Relaxed crystal structures

TaON (Pmn21), relaxed in r2SCAN:
{"group": "Pmn2_1", "cell": {"a": 3.1, "b": 4.774, "c": 4.785}, "sites": [["Ta", "2a", 0, 0.2335, 0], ["O", "2a", 0, 0.55, 0.2937], ["N", "2a", 0, 0.9455, 0.6838]]}

TaNbO5 (Cc), relaxed in r2SCAN:
{"group": "Cc", "cell": {"a": 12.813, "b": 4.879, "c": 5.552, "beta": 104.16}, "sites": [["Ta", "4a", 0.14, 0.2463, 0.26], ["Nb", "4a", 0.8594, 0.7578, 0.7427], ["O", "4a", -0.0013, 0.1045, 0.2438], ["O", "4a", 0.1094, 0.4467, 0.9712], ["O", "4a", 0.8891, 0.5557, 0.0223], ["O", "4a", 0.2936, 0.4282, 0.3669], ["O", "4a", 0.7039, 0.569, 0.6226]]}

TaON (Pca21), relaxed in r2SCAN:
{"group": "Pca2_1", "cell": {"a": 5.753, "b": 4.763, "c": 5.077}, "sites": [["Ta", "4a", 0.931, 0.7689, 0.25], ["N", "4a", 0.139, 0.0296, 0.4122], ["O", "4a", 0.1264, 0.4834, 0.0712]]}

TaON (Pbca), relaxed in r2SCAN:
{"group": "Pbca", "cell": {"a": 9.606, "b": 5.657, "c": 5.361}, "sites": [["Ta", "8c", 0.1377, 0.0895, 0.8547], ["O", "8c", 0.0084, 0.1507, 0.1741], ["N", "8c", 0.2253, 0.1136, 0.5245]]}

TaON (P21/c), relaxed in r2SCAN:
{"group": "P2_1/c", "cell": {"a": 5.528, "b": 5.516, "c": 5.768, "beta": 117.46}, "sites": [["Ta", "4e", 0.7645, 0.8848, 0.7633], ["N", "4e", 0.9472, 0.8728, 0.1585], ["O", "4e", 0.5337, 0.8672, 0.3449]]}
